Relaxed surfaces of In2Mg3S6 (C2/m)

Miller indices refer to the conventional cell with roughly a = 6.4 Å, b = 11.2 Å, c = 6.4 Å, beta = 109.5°. A slab's termination, or an adsorbate's site, needn't be the most stable one. Unless it was free, the lattice is the bulk crystal's, which may come from another functional.

A (131) slab (8 In, 12 Mg and 24 S atoms), relaxed in r2SCAN:
44
Lattice="8.3517 0 0 -3.2832 10.0585 0 0 0 22.5243" pbc="T T F"
S 3.675 9.852 6.707
S 5.283 4.396 7.121
S 2.462 6.441 7.239
S 3.766 1.179 7.324
S 0.532 2.731 7.304
S -1.24 8.109 7.299
In 6.286 2.094 7.371
Mg 2.894 3.747 7.422
In 1.409 8.807 7.432
Mg 1.106 0.305 7.521
Mg 4.959 6.873 7.453
Mg 5.512 4.539 9.797
In 2.198 6.278 9.847
Mg 3.831 1.233 9.919
In 0.507 2.91 9.882
S 2.979 3.768 9.894
Mg -1.141 7.937 9.883
S 1.429 0.442 10.039
S 6.275 2.162 9.954
S -0.277 5.4 10.038
S 4.765 6.932 9.978
S 1.3 8.728 9.959
S 0.428 2.815 12.485
S 2.161 6.383 12.547
S -1.149 7.916 12.486
In 1.351 0.347 12.642
S 3.934 1.095 12.57
Mg 6.378 2.024 12.606
S 5.626 4.588 12.566
Mg -0.285 5.378 12.642
S 3.947 9.547 12.63
In 4.727 7.038 12.677
Mg 1.413 8.776 12.728
Mg 0.751 2.952 15.004
In 5.517 4.509 15.093
Mg 1.967 6.443 15.072
Mg 4.031 9.568 15.103
S 1.326 0.526 15.221
In 3.922 1.163 15.153
S 6.443 2.077 15.2
S -0.186 5.206 15.225
S 4.464 6.874 15.286
S 1.643 8.92 15.404
S 3.251 3.463 15.818

A (10-1) slab (8 In, 12 Mg and 24 S atoms), relaxed in r2SCAN:
44
Lattice="7.4628 0 0 0 11.2624 0 0 0 22.5559" pbc="T T F"
S 6.076 0 6.62
S 1.903 3.598 7.202
S 1.903 7.664 7.202
S 5.444 3.607 7.299
S 5.444 7.656 7.299
S 2.113 0 7.393
In 0.005 1.93 7.4
Mg 3.551 5.631 7.366
In 0.005 9.333 7.4
Mg 3.675 1.902 7.54
Mg 3.675 9.361 7.54
Mg 1.824 3.755 9.818
S 3.652 5.631 9.814
Mg 1.824 7.507 9.818
S 0.049 1.94 9.94
In 5.568 3.744 9.872
In 5.568 7.518 9.872
S 0.049 9.323 9.94
Mg 1.876 0 9.954
S 3.65 1.959 10.074
S 7.415 5.631 10.064
S 3.65 9.304 10.074
S 1.838 0 12.492
S 5.602 3.673 12.482
S 5.602 7.59 12.482
S 1.741 3.692 12.616
Mg 7.377 5.631 12.602
S 1.741 7.571 12.616
S 5.6 0 12.742
In 3.685 1.887 12.684
Mg 7.429 1.876 12.738
In 3.685 9.376 12.684
Mg 7.429 9.386 12.738
Mg 5.577 3.729 15.015
Mg 5.577 7.533 15.015
Mg 5.701 0 15.19
In 1.785 3.701 15.156
S 7.139 5.631 15.163
In 1.785 7.561 15.156
S 3.808 2.024 15.257
S 3.808 9.238 15.257
S 7.35 2.033 15.354
S 7.35 9.229 15.354
S 3.177 5.631 15.935

A (110) slab (4 In, 6 Mg and 12 S atoms), relaxed in r2SCAN:
22
Lattice="6.4446 0 0 -1.0912 6.4103 0 0 0 24.1704" pbc="T T F"
S -0.11 4.257 6.954
Mg 0.906 6.324 7.822
S 3.171 2.167 8.063
In 4.457 4.539 8.486
Mg 0.992 3.073 8.941
S 0.037 0.643 9.077
S 2.318 5.279 9.527
In 4.22 1.332 10.248
S 5.603 3.698 10.624
Mg -0.214 6.067 11.317
S 2.149 1.79 11.719
S 5.284 0.581 12.451
Mg 0.111 2.714 12.853
S 0.738 5.083 13.547
In 3.214 1.039 13.922
S 4.023 3.502 14.644
S 0.951 1.728 15.093
Mg 5.35 5.709 15.23
In 1.885 4.242 15.684
S 4.262 0.204 16.107
Mg 5.436 2.457 16.348
S 0.008 4.525 17.216

A (010) slab (8 In, 12 Mg and 24 S atoms), relaxed in r2SCAN:
44
Lattice="7.4628 0 0 0.1015 10.5803 0 0 0 25.6024" pbc="T T F"
S 5.669 0.236 7.163
S 5.576 5.054 7.163
Mg 5.622 2.645 7.509
Mg 7.261 5.326 9.013
In 3.984 5.364 9.038
Mg 4.086 10.544 9.013
In 7.362 10.507 9.038
S 3.778 2.64 9.153
S 7.467 2.65 9.153
S 0.076 7.928 9.153
S 3.808 7.942 9.153
S 1.911 0.015 10.487
S 1.871 5.275 10.487
Mg 1.942 7.935 10.842
In 1.891 2.645 10.872
In 5.673 7.935 10.913
S 5.562 0.026 10.97
Mg 5.622 2.645 10.955
S 5.683 5.265 10.97
S 3.675 2.453 12.801
S 0.107 2.838 12.801
Mg 7.485 5.323 12.801
S 0.122 7.779 12.801
S 3.762 8.091 12.801
Mg 3.861 10.548 12.801
S 5.562 0.026 14.633
Mg 5.622 2.645 14.648
S 5.683 5.265 14.633
In 1.891 2.645 14.731
In 5.673 7.935 14.689
Mg 1.942 7.935 14.76
S 1.911 0.015 15.115
S 1.871 5.275 15.115
S 3.778 2.64 16.449
S 7.467 2.65 16.449
S 0.076 7.928 16.449
S 3.808 7.942 16.449
Mg 7.261 5.326 16.59
In 3.984 5.364 16.564
Mg 4.086 10.544 16.59
In 7.362 10.507 16.564
Mg 5.622 2.645 18.094
S 5.669 0.236 18.439
S 5.576 5.054 18.439
